Relaxed structures: P-3m1 SnS2(0001) on Fm-3m Xe(111)

4 cells of SnS2(0001) on 3 of Xe(111), with [2-1-10] along [1-21]; the film is strained by +2.3% and +2.3% in the plane and −2.0% along its normal. The learned potential PET-MAD placed the film on the substrate, for up to three pairs of terminations. DFT then relaxed up to 6 Å on each side of the interface, with the rest of the substrate held and the rest of the film rigid, and the same atoms of each slab alone.

The interface (32 S, 16 Sn and 18 Xe atoms), relaxed in r2SCAN+rVV10:
66
Lattice="0 7.4966 0 -6.4922 -3.7483 0 0 0 56" pbc="T T F"
Xe -2.173 1.24 6.975
Xe -4.337 4.989 6.975
Xe -0.009 4.989 6.975
Xe -2.176 -1.25 10.588
Xe -4.34 2.498 10.588
Xe -0.012 2.498 10.588
Xe -4.328 0 14.198
Xe 0 0 14.198
Xe -2.164 3.748 14.198
Xe -4.328 -2.499 17.732
Xe -2.164 1.249 17.732
Xe 0 4.998 17.732
Xe -2.144 -1.204 21.315
Xe -4.316 2.525 21.336
Xe -6.454 -1.243 21.367
Xe -2.09 3.807 24.814
Xe -6.416 -3.698 25.075
Xe -4.292 0.08 25.073
S -5.245 -1.694 28.684
S -2.006 0.178 28.69
S -5.244 2.048 28.692
S -1.998 3.926 28.7
Sn -6.33 -3.572 30.12
Sn -3.081 -1.694 30.127
Sn -6.327 0.18 30.128
Sn -3.084 2.05 30.13
S -4.166 0.173 31.569
S -0.915 2.053 31.556
S -4.165 3.929 31.557
S -0.919 5.801 31.558
S -5.248 -1.692 34.529
S -2.002 0.182 34.529
S -5.248 2.056 34.529
S -2.002 3.93 34.529
Sn -6.332 -3.567 35.962
Sn -3.086 -1.692 35.962
Sn -6.332 0.182 35.962
Sn -3.086 2.056 35.962
S -4.168 0.183 37.395
S -0.922 2.057 37.395
S -4.168 3.931 37.395
S -0.922 5.805 37.395
S -5.248 -1.692 40.34
S -2.002 0.182 40.34
S -5.248 2.056 40.34
S -2.002 3.93 40.34
Sn -6.332 -3.567 41.773
Sn -3.086 -1.692 41.773
Sn -6.332 0.182 41.773
Sn -3.086 2.056 41.773
S -4.168 0.183 43.206
S -0.922 2.057 43.206
S -4.168 3.931 43.206
S -0.922 5.805 43.206
S -5.251 -1.689 46.16
S -2.005 0.185 46.16
S -5.251 2.059 46.16
S -2.005 3.933 46.16
Sn -6.333 -3.563 47.594
Sn -3.087 -1.689 47.594
Sn -6.333 0.185 47.594
Sn -3.087 2.059 47.594
S -4.169 0.185 49.027
S -0.923 2.059 49.027
S -4.169 3.934 49.027
S -0.923 5.808 49.027

The strained slab of P-3m1 SnS2(0001) alone (32 S and 16 Sn atoms), relaxed in r2SCAN+rVV10:
48
Lattice="0 7.4966 0 -6.4922 -3.7483 0 0 0 33.6" pbc="T T F"
S -5.245 -1.691 6.646
S -1.999 0.184 6.646
S -5.245 2.058 6.646
S -1.999 3.932 6.646
Sn -6.329 -3.565 8.079
Sn -3.083 -1.691 8.079
Sn -6.329 0.184 8.079
Sn -3.083 2.058 8.079
S -4.165 0.184 9.512
S -0.919 2.059 9.512
S -4.165 3.933 9.512
S -0.919 5.807 9.512
S -5.245 -1.691 12.457
S -1.999 0.184 12.457
S -5.245 2.058 12.457
S -1.999 3.932 12.457
Sn -6.329 -3.565 13.89
Sn -3.083 -1.691 13.89
Sn -6.329 0.184 13.89
Sn -3.083 2.058 13.89
S -4.165 0.184 15.323
S -0.919 2.059 15.323
S -4.165 3.933 15.323
S -0.919 5.807 15.323
S -5.245 -1.691 18.267
S -1.999 0.184 18.267
S -5.245 2.058 18.267
S -1.999 3.932 18.267
Sn -6.329 -3.565 19.701
Sn -3.083 -1.691 19.701
Sn -6.329 0.184 19.701
Sn -3.083 2.058 19.701
S -4.165 0.184 21.134
S -0.919 2.059 21.134
S -4.165 3.933 21.134
S -0.919 5.807 21.134
S -5.248 -1.688 24.087
S -2.002 0.187 24.087
S -5.248 2.061 24.087
S -2.002 3.935 24.087
Sn -6.33 -3.561 25.522
Sn -3.083 -1.687 25.522
Sn -6.33 0.187 25.522
Sn -3.083 2.061 25.522
S -4.166 0.187 26.954
S -0.92 2.061 26.954
S -4.166 3.935 26.954
S -0.92 5.81 26.954
